Relaxed point defects in BaSbSe2F (P-1)

Each is one defect in a periodic cell, named by the atoms that it adds and removes. Nearby atoms may have rearranged, and its site needn't be the most stable one. Unless it was free, the lattice is the bulk crystal's, which may come from another functional.

One interstitial Se atom (Ba16F16Sb16Se33, charge -2), loosely relaxed in r2SCAN+rVV10:
81
Lattice="0.0395 12.6634 0.0267 -1.1422 -1.1479 -13.72 -12.4402 6.3328 0.0336" pbc="T T T"
F -4.227 3.637 -13.67
F -7.343 3.662 -13.685
F -7.366 6.737 -13.692
F -7.376 9.828 -13.623
F -13.52 9.934 -13.605
F -10.415 9.851 -13.637
Ba -2.696 11.532 -12.301
Ba -5.802 2.02 -12.206
Ba -2.658 5.213 -12.192
Ba -5.763 8.271 -12.154
Ba -8.88 11.489 -12.185
Ba -11.942 14.651 -12.243
Ba -8.899 5.218 -12.138
Ba -11.97 8.319 -12.127
Se -12.113 5.122 -11.159
Se -2.536 8.408 -11.196
Se -2.709 2.059 -11.069
Se -5.793 11.434 -11.105
Se -8.849 14.72 -11.083
Se -11.94 11.458 -11.001
Se -5.805 5.155 -10.829
Se -8.76 8.315 -10.556
Sb -2.41 8.171 -8.693
Sb -2.714 1.626 -8.59
Sb -12.217 5.269 -8.65
Se -2.394 5.549 -8.619
Se -5.07 8.199 -8.609
Se -2.957 11.688 -8.597
Se -8.867 11.788 -8.594
Sb -5.668 11.79 -8.598
Se -5.878 14.346 -8.61
Sb -8.757 14.411 -8.582
Se -9.582 5.165 -8.468
Se -12.452 7.866 -8.467
Sb -11.6 11.867 -8.517
Se -11.673 14.433 -8.491
Sb -5.153 5.597 -8.392
Sb -9.333 7.732 -8.141
Se -7.19 7 -6.666
Se -7.125 3.216 -5.449
Se -1.293 3.522 -5.297
Sb -1.693 6.101 -5.165
Se -7.731 9.936 -5.193
Sb -5.069 9.931 -5.156
Se -1.518 9.852 -5.176
Sb -11.291 16.364 -5.186
Sb -4.554 3.373 -5.103
Sb -8.507 5.365 -5.106
Se -4.333 6.01 -5.087
Se -11.463 6.307 -5.114
Sb -11.061 9.908 -5.129
Sb -7.934 12.526 -5.074
Se -4.76 12.488 -5.077
Sb -1.743 12.467 -5.087
Se -10.694 12.477 -5.028
Se -7.729 6.302 -2.882
Se -1.481 6.364 -2.652
Se -4.657 9.44 -2.699
Se -10.803 15.824 -2.748
Se -4.597 3.131 -2.6
Se -10.85 9.468 -2.65
Se -7.758 12.715 -2.56
Se -1.617 12.734 -2.578
Ba -1.508 3.215 -1.454
Ba -10.872 6.332 -1.495
Ba -4.631 6.32 -1.494
Ba -7.743 9.479 -1.513
Ba -1.516 9.507 -1.508
Ba -10.832 12.63 -1.439
Ba -4.672 12.609 -1.433
Ba -7.694 15.864 -1.445
F -3.129 1.621 -0.028
F -9.291 4.785 0.007
F -12.392 7.948 0.013
F -9.276 7.921 0.03
F -3.086 7.904 -0.003
F -3.107 11.007 0.021
F -12.392 14.225 -0.003
F -9.266 14.249 -0.009
F -6.191 14.246 0.033
F -12.386 17.414 -0.023

One interstitial Se atom (Ba16F16Sb16Se33, charge -1, atomic moments summing to 0.6 μB), relaxed in r2SCAN+rVV10:
81
Lattice="0.0395 12.6634 0.0267 -1.1422 -1.1479 -13.72 -12.4402 6.3328 0.0336" pbc="T T T"
F -4.227 3.61 -13.678
F -7.349 3.652 -13.688
F -13.531 9.92 -13.62
F -10.418 9.854 -13.642
F -7.366 9.852 -13.643
Ba -2.691 11.53 -12.276
Ba -5.804 2.003 -12.21
Ba -8.909 5.211 -12.15
Ba -2.659 5.199 -12.204
Ba -5.765 8.274 -12.192
Ba -8.879 11.5 -12.196
Ba -11.949 14.645 -12.218
Ba -11.982 8.309 -12.142
Se -12.11 5.122 -11.125
Se -2.558 8.405 -11.141
Se -5.785 11.434 -11.088
Se -8.858 14.712 -11.065
Se -2.712 2.042 -11.044
Se -11.949 11.437 -11.016
Se -5.799 5.126 -10.901
Se -8.77 8.324 -10.63
Sb -2.34 8.104 -8.65
Se -5.096 8.153 -8.668
Sb -2.658 1.629 -8.568
Sb -12.149 5.274 -8.617
Se -2.422 5.481 -8.631
Se -2.947 11.696 -8.57
Se -8.892 11.757 -8.603
Sb -5.647 11.764 -8.587
Se -5.93 14.327 -8.552
Sb -8.724 14.368 -8.577
Sb -5.144 5.544 -8.482
Sb -11.608 11.817 -8.533
Se -11.77 14.38 -8.515
Se -9.519 5.228 -8.445
Se -12.426 7.874 -8.403
Sb -9.301 7.815 -8.209
Se -7.075 7.182 -6.788
Se -7.318 3.327 -5.438
Se -1.319 3.529 -5.271
Sb -1.745 6.109 -5.152
Sb -5.04 9.9 -5.151
Se -7.695 9.995 -5.195
Sb -11.321 16.248 -5.162
Sb -4.704 3.428 -5.132
Sb -8.465 5.661 -5.134
Se -4.385 6.046 -5.096
Se -11.268 6.21 -5.056
Se -1.519 9.807 -5.132
Sb -11.092 9.883 -5.146
Sb -1.83 12.419 -5.08
Sb -8.044 12.563 -5.074
Se -10.727 12.48 -5.03
Se -4.586 12.469 -5.037
Se -7.735 6.36 -2.837
Se -1.479 6.37 -2.654
Se -4.651 9.442 -2.696
Se -10.851 9.455 -2.675
Se -10.811 15.79 -2.729
Se -4.608 3.12 -2.643
Se -1.567 12.723 -2.595
Se -7.732 12.751 -2.578
Ba -1.513 3.208 -1.469
Ba -10.868 6.322 -1.461
Ba -4.624 6.308 -1.474
Ba -7.744 9.503 -1.503
Ba -1.505 9.503 -1.483
Ba -10.826 12.624 -1.417
Ba -4.65 12.617 -1.427
Ba -7.699 15.87 -1.443
F -3.121 1.617 -0.033
F -9.294 4.775 0.016
F -12.406 7.937 0.011
F -9.281 7.923 0.024
F -6.229 7.885 0.014
F -3.079 7.901 -0.009
F -3.094 11.012 0.021
F -12.392 14.221 0.012
F -6.185 14.246 0.018
F -9.267 14.258 -0.004
F -12.388 17.411 0.011

One interstitial Ba atom (Ba17F16Sb16Se32, charge +2), loosely relaxed in r2SCAN+rVV10:
81
Lattice="0.0395 12.6634 0.0267 -1.1422 -1.1479 -13.72 -12.4402 6.3328 0.0336" pbc="T T T"
F -4.187 9.887 -13.676
F -1.13 9.892 -13.651
F -10.459 9.951 -13.647
F -7.293 9.963 -13.627
Ba -5.808 1.969 -12.257
Ba -8.924 5.189 -12.316
Ba -2.658 5.195 -12.265
Ba -12.038 8.335 -12.16
Ba -5.737 8.316 -12.22
Ba -2.684 11.531 -12.184
Ba -8.878 11.58 -12.179
Ba -12.001 14.637 -12.157
Se -12.046 5.142 -11.095
Se -5.797 5.138 -11.147
Se -8.867 8.409 -11.138
Se -2.713 2.08 -10.981
Se -2.671 8.385 -11.001
Se -5.788 11.419 -10.973
Se -8.872 14.76 -10.977
Se -11.999 11.453 -10.943
Se -9.069 5.398 -8.861
Sb -5.335 5.283 -8.72
Se -2.727 5.39 -8.658
Sb -8.644 8.023 -8.714
Sb -11.74 5.384 -8.611
Se -2.73 11.709 -8.589
Sb -2.338 1.653 -8.541
Se -12.105 7.978 -8.488
Sb -2.39 8.023 -8.55
Sb -5.393 11.743 -8.516
Sb -11.599 11.848 -8.509
Se -8.966 11.805 -8.546
Se -5.829 14.335 -8.504
Sb -8.489 14.407 -8.529
Se -12.153 14.388 -8.411
Se -5.987 7.838 -8.34
Ba -7.525 5.718 -6.034
Sb -11.266 10.306 -5.559
Se -1.37 3.619 -5.394
Se -10.946 5.906 -5.432
Se -7.515 9.871 -5.402
Sb -1.949 6.176 -5.197
Sb -1.778 12.384 -5.152
Sb -4.876 9.8 -5.125
Se -1.51 9.761 -5.144
Se -4.477 12.414 -5.074
Sb -7.896 12.606 -5.109
Sb -11.297 16 -5.1
Sb -4.796 3.06 -5.03
Se -4.534 5.817 -5.034
Se -10.658 12.743 -5.032
Se -7.345 15.507 -5.005
Sb -9.421 7.927 -4.417
Se -7.924 6.55 -2.881
Se -10.815 9.485 -2.903
Se -1.484 6.343 -2.735
Se -4.665 9.41 -2.672
Se -1.453 12.733 -2.688
Se -7.686 12.606 -2.623
Se -10.822 15.838 -2.646
Se -4.564 3.081 -2.547
Ba -1.509 3.175 -1.463
Ba -4.615 6.298 -1.492
Ba -1.512 9.506 -1.494
Ba -7.705 15.807 -1.49
Ba -4.569 12.613 -1.434
Ba -10.811 12.7 -1.431
Ba -10.923 6.257 -1.32
Ba -7.698 9.56 -1.319
F -6.227 4.764 -0.068
F -3.069 1.588 0
F -3.069 4.725 0.01
F -12.43 7.928 0.021
F -6.157 7.885 -0.014
F -3.071 7.904 -0.043
F -9.355 7.964 -0.022
F -12.362 11.084 0.003
F -12.392 14.23 0.024
F -6.182 14.223 0.013
F -9.28 14.273 0.022
F -9.271 17.344 0.031

One interstitial Sb atom (Ba16F16Sb17Se32, charge +5), loosely relaxed in r2SCAN+rVV10:
81
Lattice="0.0395 12.6634 0.0267 -1.1422 -1.1479 -13.72 -12.4402 6.3328 0.0336" pbc="T T T"
F -1.16 6.718 -13.696
F -10.451 13.112 -13.657
F -1.178 3.537 -13.585
F -10.542 3.656 -13.613
F -10.556 6.772 -13.631
F -7.34 9.946 -13.624
F -10.486 9.847 -13.538
Ba -5.846 2.046 -12.436
Ba -2.704 11.52 -12.443
Ba -8.929 5.24 -12.224
Ba -2.726 5.188 -12.202
Ba -5.794 8.283 -12.22
Ba -8.904 11.545 -12.186
Ba -12.042 14.644 -12.192
Ba -12.086 8.281 -12.105
Se -2.695 8.391 -11.063
Se -8.902 14.764 -11.066
Se -5.805 5.082 -10.996
Se -8.897 8.423 -10.96
Se -5.761 11.604 -11.012
Se -12.041 11.413 -10.883
Se -12.349 5.085 -10.556
Se -2.974 1.936 -10.488
Sb -4.591 12.762 -9.194
Se -1.713 11.398 -9.089
Se -8.747 5.376 -8.688
Se -2.773 5.433 -8.575
Se -5.762 8.067 -8.558
Sb -2.394 8.102 -8.61
Se -9.045 11.854 -8.603
Sb -8.903 14.537 -8.61
Sb -5.473 5.454 -8.536
Sb -8.387 8.024 -8.55
Se -11.768 8.038 -8.421
Sb -11.806 11.821 -8.435
Se -12.154 14.394 -8.427
Sb -1.846 1.303 -8.151
Se -6.253 14.575 -8.12
Sb -11.233 5.469 -7.979
Sb -6.662 12.008 -6.988
Sb -2.233 5.949 -5.719
Se -7.45 9.645 -5.41
Se -1.665 3.411 -5.329
Se -10.768 6.032 -5.181
Sb -8.056 6.007 -5.161
Se -1.379 9.722 -5.222
Sb -11.474 10.13 -5.159
Sb -1.747 12.277 -5.162
Se -7.769 3.402 -5.105
Sb -5.119 3.411 -5.078
Se -4.755 6.042 -5.053
Sb -4.762 9.598 -5.066
Se -4.501 12.274 -5.099
Sb -11.141 16.018 -5.054
Sb -8.593 11.979 -4.851
Se -11.767 12.733 -4.482
Se -1.27 6.398 -3.157
Se -10.862 9.447 -2.833
Se -7.797 6.41 -2.704
Se -7.731 12.666 -2.658
Se -1.535 12.706 -2.728
Se -4.68 3.095 -2.648
Se -4.654 9.42 -2.605
Se -10.862 15.795 -2.596
Ba -1.507 3.214 -1.576
Ba -10.886 6.331 -1.477
Ba -4.68 6.303 -1.488
Ba -1.516 9.488 -1.483
Ba -7.786 9.502 -1.368
Ba -4.654 12.623 -1.445
Ba -7.783 15.888 -1.445
Ba -10.843 12.595 -1.227
F -3.087 1.654 -0.113
F -3.04 4.771 -0.069
F -3.072 7.858 -0.061
F -0.007 1.622 -0.038
F -6.272 4.823 0.002
F -6.218 7.88 0.005
F -3.106 11.018 0.002
F -6.247 14.226 -0.028
F -12.401 17.414 0.025

One interstitial Sb atom (Ba16F16Sb17Se32, charge +3), relaxed in r2SCAN+rVV10:
81
Lattice="0.0395 12.6634 0.0267 -1.1422 -1.1479 -13.72 -12.4402 6.3328 0.0336" pbc="T T T"
Ba -5.801 8.279 -12.374
Ba -8.989 11.591 -12.421
Ba -5.833 2.043 -12.28
Ba -8.933 5.197 -12.304
Ba -2.709 5.22 -12.299
Ba -2.676 11.534 -12.263
Ba -12.051 8.337 -12.243
Ba -12.067 14.679 -12.222
Se -2.693 2.096 -11.036
Se -12.075 5.137 -11.028
Se -5.828 5.133 -11.035
Se -2.778 8.437 -10.97
Se -5.928 11.426 -10.967
Se -12.034 11.476 -11.029
Se -8.899 14.735 -10.981
Se -8.804 8.575 -10.542
Sb -7.246 10.236 -9.197
Se -9.076 5.161 -8.768
Se -2.73 5.369 -8.677
Se -2.666 11.848 -8.66
Sb -2.231 1.818 -8.602
Sb -5.371 5.187 -8.573
Sb -11.769 5.396 -8.559
Sb -11.877 11.8 -8.569
Se -12.023 8.019 -8.527
Sb -2.465 7.999 -8.527
Se -12.249 14.37 -8.478
Se -5.814 14.534 -8.468
Sb -8.528 14.597 -8.523
Se -9.145 11.994 -8.312
Se -5.94 7.757 -8.212
Sb -8.586 7.551 -7.983
Sb -5.1 12.133 -7.892
Se -7.634 3.465 -5.255
Se -1.405 3.506 -5.285
Se -1.387 9.834 -5.299
Se -10.786 6.073 -5.172
Sb -1.874 6.085 -5.19
Sb -11.19 9.839 -5.166
Se -7.621 9.832 -5.236
Se -4.465 12.436 -5.238
Sb -1.701 12.414 -5.194
Sb -11.17 16.106 -5.165
Sb -4.954 3.48 -5.143
Sb -8.138 6.008 -5.137
Se -4.54 6.082 -5.123
Sb -4.974 9.72 -5.141
Sb -8.096 12.435 -5.083
Se -10.744 12.45 -5.044
Se -4.662 3.088 -2.698
Se -7.748 6.41 -2.715
Se -1.531 6.381 -2.729
Se -10.886 9.437 -2.718
Se -4.638 9.497 -2.7
Se -1.569 12.717 -2.728
Se -10.856 15.799 -2.71
Se -7.737 12.717 -2.629
Ba -1.541 3.196 -1.518
Ba -10.895 6.32 -1.486
Ba -4.63 6.291 -1.533
Ba -7.792 9.523 -1.544
Ba -1.507 9.523 -1.544
Ba -10.896 12.644 -1.496
Ba -7.752 15.894 -1.515
Ba -4.648 12.654 -1.413
F -6.248 7.899 -0.06
F -3.102 7.928 -0.097
F -0.008 1.568 -0.046
F -3.111 4.731 -0.001
F -6.229 4.782 -0.007
F 0.009 4.76 -0.005
F -0.002 7.924 -0.042
F -9.313 7.96 0.008
F -9.341 11.038 0.017
F -6.268 11.047 0.022
F -3.096 11.061 0.014
F -0.004 11.104 -0.001
F -3.107 14.245 0.034
F -9.361 14.329 -0.05
F -6.212 14.285 -0.012
F -9.309 17.415 0.045

One interstitial Sb atom (Ba16F16Sb17Se32, charge +2, atomic moments summing to 0.5 μB), relaxed in r2SCAN+rVV10:
81
Lattice="0.0395 12.6634 0.0267 -1.1422 -1.1479 -13.72 -12.4402 6.3328 0.0336" pbc="T T T"
F -1.126 3.594 -13.697
F -7.394 9.909 -13.68
F -4.244 9.915 -13.688
F -4.247 13.092 -13.677
Ba -8.964 11.584 -12.36
Ba -8.923 5.221 -12.305
Ba -2.715 5.203 -12.282
Ba -5.807 8.295 -12.319
Ba -5.839 2.036 -12.246
Ba -12.02 8.326 -12.213
Ba -2.667 11.53 -12.23
Ba -12.079 14.667 -12.227
Se -12.019 5.13 -11.107
Se -5.828 5.155 -11.076
Se -8.951 14.742 -11.081
Se -2.705 2.049 -10.999
Se -2.762 8.409 -11.003
Se -12.023 11.462 -11.031
Se -5.873 11.459 -10.93
Se -8.776 8.634 -10.595
Sb -7.163 10.36 -9.055
Se -9.031 5.171 -8.771
Se -2.775 5.356 -8.704
Sb -2.238 1.641 -8.568
Sb -5.429 5.22 -8.603
Sb -11.866 5.357 -8.618
Se -12.024 7.975 -8.551
Se -2.378 11.664 -8.634
Sb -11.836 11.753 -8.567
Sb -8.718 14.733 -8.599
Sb -2.477 7.972 -8.548
Se -6.064 14.637 -8.479
Se -12.242 14.318 -8.448
Se -5.908 7.808 -8.256
Se -9.131 12.084 -8.349
Sb -8.577 7.592 -8.138
Sb -5.028 12.298 -8.031
Se -1.395 3.489 -5.277
Se -1.391 9.823 -5.252
Se -4.488 12.435 -5.269
Se -7.645 3.452 -5.217
Se -10.775 6.05 -5.162
Sb -1.884 6.061 -5.186
Sb -11.179 9.832 -5.159
Sb -4.99 9.757 -5.182
Se -7.637 9.866 -5.24
Sb -1.725 12.405 -5.199
Sb -4.968 3.453 -5.138
Sb -8.123 6.011 -5.14
Se -4.546 6.052 -5.131
Sb -8.104 12.465 -5.082
Sb -11.171 16.099 -5.144
Se -10.761 12.446 -5.045
Se -4.659 3.089 -2.684
Se -7.758 6.408 -2.701
Se -1.534 6.37 -2.72
Se -10.882 9.431 -2.706
Se -4.646 9.51 -2.727
Se -1.572 12.71 -2.725
Se -10.855 15.778 -2.686
Se -7.729 12.721 -2.619
Ba -1.54 3.186 -1.491
Ba -10.899 6.313 -1.478
Ba -4.639 6.301 -1.527
Ba -7.777 9.531 -1.543
Ba -1.528 9.516 -1.529
Ba -10.887 12.631 -1.473
Ba -7.751 15.886 -1.481
Ba -4.644 12.648 -1.415
F -6.231 7.927 -0.057
F -3.114 7.93 -0.075
F -0.001 1.573 -0.028
F -3.118 4.724 0.011
F -6.219 4.781 -0.001
F -0.015 7.898 -0.043
F -9.309 7.974 -0.008
F -9.319 11.042 0.039
F -0.019 11.097 -0.002
F -9.356 14.298 -0.024
F -6.2 14.271 0.011
F -9.317 17.414 0.04

F in place of one Se atom (Ba16F17Sb16Se31, charge +1), loosely relaxed in r2SCAN+rVV10:
80
Lattice="0.0395 12.6634 0.0267 -1.1422 -1.1479 -13.72 -12.4402 6.3328 0.0336" pbc="T T T"
F -7.38 3.614 -13.687
F -4.23 3.615 -13.654
F -13.574 6.796 -13.666
F -4.241 9.925 -13.674
F -1.115 9.939 -13.662
F -7.395 9.976 -13.661
F -13.543 10.003 -13.569
F -10.518 9.969 -13.609
F -13.546 13.074 -13.642
F -10.454 16.237 -13.64
Ba -5.838 1.995 -12.227
Ba -8.94 5.229 -12.225
Ba -2.695 5.238 -12.2
Ba -5.826 8.346 -12.202
Ba -8.977 11.562 -12.177
Ba -2.691 11.553 -12.211
Ba -12.016 14.657 -12.182
Ba -12.036 8.362 -12.141
Se -2.699 2.112 -10.972
Se -12.05 5.134 -10.995
Se -5.811 5.146 -11.026
Se -2.691 8.405 -10.954
Se -5.812 11.472 -10.992
Se -8.95 8.436 -10.925
Se -8.903 14.757 -10.95
F -11.588 11.626 -10.689
Se -8.936 11.724 -8.708
Se -9.006 5.391 -8.602
Sb -5.418 5.407 -8.559
Se -2.725 5.369 -8.628
Sb -11.513 11.735 -8.592
Se -2.751 11.738 -8.605
Se -12.059 14.238 -8.628
Sb -2.361 1.676 -8.513
Sb -11.669 5.442 -8.527
Se -12.136 8.031 -8.469
Sb -8.544 7.983 -8.476
Se -5.882 7.989 -8.467
Sb -2.306 7.957 -8.516
Sb -5.402 11.758 -8.522
Se -5.866 14.346 -8.455
Sb -8.511 14.359 -8.501
Se -10.807 12.274 -5.406
Se -1.397 9.833 -5.254
Se -7.635 3.51 -5.228
Se -1.445 3.461 -5.223
Sb -1.851 6.051 -5.151
Se -7.614 9.796 -5.228
Sb -8.11 12.352 -5.222
Sb -4.98 3.473 -5.129
Se -10.757 6.059 -5.095
Sb -8.096 6.084 -5.138
Se -4.506 6.078 -5.112
Sb -11.238 9.662 -5.123
Sb -4.947 9.811 -5.122
Se -4.521 12.416 -5.071
Sb -1.857 12.418 -5.139
Sb -11.185 16.129 -5.11
Se -7.832 12.729 -2.754
Se -4.675 3.132 -2.66
Se -7.771 6.404 -2.664
Se -1.526 6.389 -2.682
Se -4.658 9.461 -2.656
Se -1.518 12.725 -2.665
Se -10.872 15.774 -2.651
Se -10.883 9.512 -2.648
Ba -4.652 6.321 -1.452
Ba -1.533 9.535 -1.47
Ba -7.776 9.556 -1.454
Ba -10.888 12.657 -1.474
Ba -4.666 12.65 -1.452
Ba -7.754 15.857 -1.461
Ba -1.545 3.214 -1.447
Ba -10.887 6.331 -1.435
F -3.132 1.608 -0.016
F -6.227 7.933 0.006
F -3.086 7.941 0.019
F -9.354 7.984 0.033
F -9.362 14.243 0.043
F -6.249 14.227 0.022

F in place of one Ba atom (Ba15F17Sb16Se32, charge +1), loosely relaxed in r2SCAN+rVV10:
80
Lattice="0.0395 12.6634 0.0267 -1.1422 -1.1479 -13.72 -12.4402 6.3328 0.0336" pbc="T T T"
F -4.317 0.603 -13.703
F -4.169 3.636 -13.703
F -7.29 3.707 -13.684
F -4.27 9.953 -13.655
F -13.545 7.084 -13.588
F -10.288 7.079 -13.585
F -10.411 13.185 -13.627
F -7.417 13.216 -13.551
F -1.173 9.746 -13.475
F -7.419 9.955 -13.543
F -10.234 16.106 -13.411
Ba -2.539 11.626 -12.472
Ba -8.932 5.299 -12.316
Ba -2.671 5.306 -12.272
Ba -5.821 2.122 -12.17
Ba -11.968 8.419 -12.168
Ba -5.754 8.365 -12.143
Ba -8.933 11.604 -12.071
Ba -11.962 14.736 -12.091
Se -12.001 5.222 -11.081
Se -2.715 2.145 -11.039
Se -5.797 5.206 -11.016
Se -5.725 11.557 -11.022
Se -8.858 8.435 -10.86
Se -12.046 11.512 -10.94
Se -2.643 8.502 -10.819
Se -8.835 14.784 -10.762
Se -2.76 5.353 -8.657
Se -2.697 11.784 -8.677
Sb -2.454 1.778 -8.608
Sb -11.724 5.421 -8.643
Sb -5.383 11.641 -8.558
Se -9.062 5.402 -8.485
Sb -5.421 5.371 -8.539
Se -12.219 8.022 -8.479
Sb -11.687 11.72 -8.474
Sb -8.538 8.011 -8.427
Se -5.879 7.958 -8.35
Sb -2.355 7.951 -8.408
Se -9.037 11.685 -8.43
Sb -8.555 14.297 -8.336
Se -12.103 14.276 -8.223
Se -5.889 14.177 -8.107
Sb -1.61 12.28 -5.774
Sb -11.314 9.416 -5.68
Se -10.294 6.146 -5.614
Se -1.162 9.783 -5.37
Se -7.435 3.588 -5.211
Se -7.465 9.821 -5.212
Se -4.199 12.452 -5.188
Sb -10.919 16.087 -5.162
Sb -4.793 3.441 -5.075
Sb -1.688 6.011 -5.137
Se -4.371 6.058 -5.136
Sb -4.827 9.746 -5.097
Sb -8.222 12.328 -5.052
Se -1.395 3.368 -5.035
Sb -7.54 6.18 -4.998
Se -10.714 11.685 -4.459
Se -11.212 7.445 -3.868
Se -2.513 12.693 -3.329
Se -1.444 6.458 -2.69
Se -10.804 16.059 -2.718
Se -4.615 3.199 -2.596
Se -7.85 6.472 -2.582
Se -4.601 9.565 -2.642
Se -7.676 12.815 -2.648
F -1.274 12.842 -1.579
Ba -1.48 3.127 -1.453
Ba -1.448 9.772 -1.492
Ba -4.581 6.4 -1.437
Ba -7.761 9.607 -1.447
Ba -7.734 15.976 -1.403
Ba -10.821 12.847 -1.307
Ba -4.754 12.739 -1.137
F -6.137 8.023 -0.014
F -3.025 8.063 -0.021
F -12.362 11.173 -0.018
F -9.313 11.19 0.038
F -12.406 14.364 0.036

F in place of one Ba atom (Ba15F17Sb16Se32, charge -1), relaxed in r2SCAN+rVV10:
80
Lattice="0.0395 12.6634 0.0267 -1.1422 -1.1479 -13.72 -12.4402 6.3328 0.0336" pbc="T T T"
F -4.206 3.628 -13.684
F -7.288 3.679 -13.675
F -10.4 9.99 -13.654
F -4.343 0.667 -13.557
F -1.137 0.703 -13.555
F -4.234 9.838 -13.639
F -1.172 9.759 -13.552
F -7.352 9.95 -13.589
F -7.368 13.188 -13.573
F -10.246 7.038 -13.533
F -10.217 16.065 -13.408
Ba -2.551 11.596 -12.466
Ba -8.939 5.256 -12.275
Ba -2.659 5.258 -12.282
Ba -5.773 8.316 -12.164
Ba -11.961 8.374 -12.169
Ba -11.986 14.671 -12.192
Ba -5.837 2.119 -12.096
Ba -8.924 11.577 -12.129
Se -5.753 11.491 -11.085
Se -2.686 2.169 -10.96
Se -12.019 5.148 -11.003
Se -5.795 5.207 -10.98
Se -8.837 8.439 -10.852
Se -2.675 8.447 -10.913
Se -12.026 11.485 -10.938
Se -8.891 14.777 -10.8
Se -2.666 11.69 -8.919
Sb -2.35 1.65 -8.56
Sb -11.636 5.419 -8.562
Se -8.988 5.383 -8.599
Se -2.752 5.377 -8.64
Sb -5.325 11.664 -8.642
Sb -5.404 5.384 -8.504
Sb -2.341 7.986 -8.485
Se -8.986 11.686 -8.544
Sb -11.654 11.759 -8.472
Se -12.123 7.999 -8.416
Sb -8.571 7.986 -8.409
Se -12.109 14.337 -8.435
Sb -8.523 14.273 -8.385
Se -5.9 7.953 -8.312
Se -5.843 14.223 -8.327
Sb -1.327 12.017 -5.849
Se -4.109 12.305 -5.499
Se -7.586 3.575 -5.302
Se -7.502 9.874 -5.291
Se -1.332 3.444 -5.2
Sb -1.776 6.017 -5.176
Se -1.18 9.555 -5.213
Sb -4.926 3.463 -5.077
Sb -8.156 6.145 -5.06
Se -4.452 6.053 -5.105
Sb -4.874 9.65 -5.127
Sb -11.089 9.793 -5.087
Sb -7.999 12.463 -5.108
Sb -10.911 15.994 -5.052
Se -10.901 5.976 -5
Se -10.642 12.428 -5.011
Se -2.623 12.738 -3.663
Se -1.475 6.397 -2.712
Se -10.824 9.261 -2.691
Se -4.571 9.598 -2.671
Se -7.587 12.745 -2.652
Se -4.657 3.148 -2.615
Se -7.774 6.408 -2.64
Se -10.768 15.723 -2.611
Ba -1.483 3.074 -1.462
Ba -4.581 6.352 -1.463
Ba -7.736 9.55 -1.457
Ba -1.43 9.67 -1.511
Ba -10.81 12.618 -1.454
F -1.734 12.996 -1.475
Ba -7.734 15.917 -1.4
Ba -4.581 12.738 -1.129
F -6.128 7.949 -0.017
F -3.037 7.999 -0.042
F -12.395 11.137 0.042
F -12.397 14.246 -0.026
F -9.287 14.227 0.034

F in place of one Sb atom (Ba16F17Sb15Se32, charge +2), loosely relaxed in r2SCAN+rVV10:
80
Lattice="0.0395 12.6634 0.0267 -1.1422 -1.1479 -13.72 -12.4402 6.3328 0.0336" pbc="T T T"
F -7.343 3.608 -13.667
F -4.205 3.558 -13.656
F -4.211 6.766 -13.683
F -13.515 13.051 -13.663
F -10.498 3.634 -13.582
F -10.489 6.75 -13.648
F -10.475 9.939 -13.633
F -13.53 9.962 -13.635
Ba -2.726 11.547 -12.396
Ba -5.826 1.988 -12.195
Ba -8.871 5.214 -12.23
Ba -2.671 5.206 -12.157
Ba -5.78 8.319 -12.201
Ba -12.028 8.358 -12.174
Ba -8.869 11.547 -12.198
Ba -12.01 14.634 -12.197
Se -8.905 8.384 -11.058
Se -5.711 11.463 -11.098
Se -2.666 2.083 -11.007
Se -5.814 5.126 -10.977
Se -2.599 8.442 -10.923
Se -9.002 14.777 -10.896
Se -11.994 11.524 -10.803
Se -12.509 17.698 -10.34
Se -2.054 11.573 -9.073
F -12.007 11.695 -9.002
Se -9.061 5.457 -8.679
Sb -2.25 1.548 -8.607
Sb -8.666 8.074 -8.584
Se -8.674 11.591 -8.608
Sb -6.042 11.673 -8.617
Sb -5.52 5.435 -8.497
Se -2.876 5.592 -8.503
Sb -8.646 14.224 -8.467
Se -6.03 8.038 -8.413
Se -12.066 8.199 -8.447
Sb -2.91 8.207 -8.448
Se -6.029 14.308 -8.447
Sb -11.55 5.68 -7.947
Se -12.879 14.966 -7.416
Se -1.105 9.712 -5.435
Se -4.4 12.394 -5.362
Se -7.659 3.552 -5.308
Sb -1.797 12.487 -5.327
Se -1.416 3.393 -5.178
Sb -4.965 3.487 -5.171
Sb -1.867 5.977 -5.183
Sb -11.178 9.804 -5.187
Se -7.577 9.826 -5.219
Sb -4.928 9.774 -5.209
Se -10.74 12.402 -5.236
Se -10.603 6.133 -5.079
Sb -7.903 6.162 -5.119
Sb -8.089 12.399 -5.149
Se -4.547 6.08 -5.036
Sb -10.745 16.143 -5.025
Se -1.447 12.478 -2.862
Se -4.641 3.091 -2.729
Se -1.494 6.358 -2.715
Se -10.83 9.443 -2.719
Se -4.572 9.458 -2.748
Se -7.742 12.722 -2.682
Se -7.716 6.365 -2.631
Se -10.814 15.811 -2.583
Ba -1.507 3.21 -1.511
Ba -10.841 6.335 -1.465
Ba -10.836 12.603 -1.498
Ba -4.637 12.627 -1.516
Ba -4.589 6.288 -1.442
Ba -1.508 9.432 -1.415
Ba -7.73 9.528 -1.446
Ba -7.702 15.844 -1.402
F -3.123 1.616 -0.125
F -12.406 7.905 -0.005
F -6.179 7.894 -0.001
F -3.083 11.034 -0.027
F -6.174 11.077 0.016
F -9.328 14.242 0.036
F -6.169 14.246 0.008
F -12.387 17.418 0.054
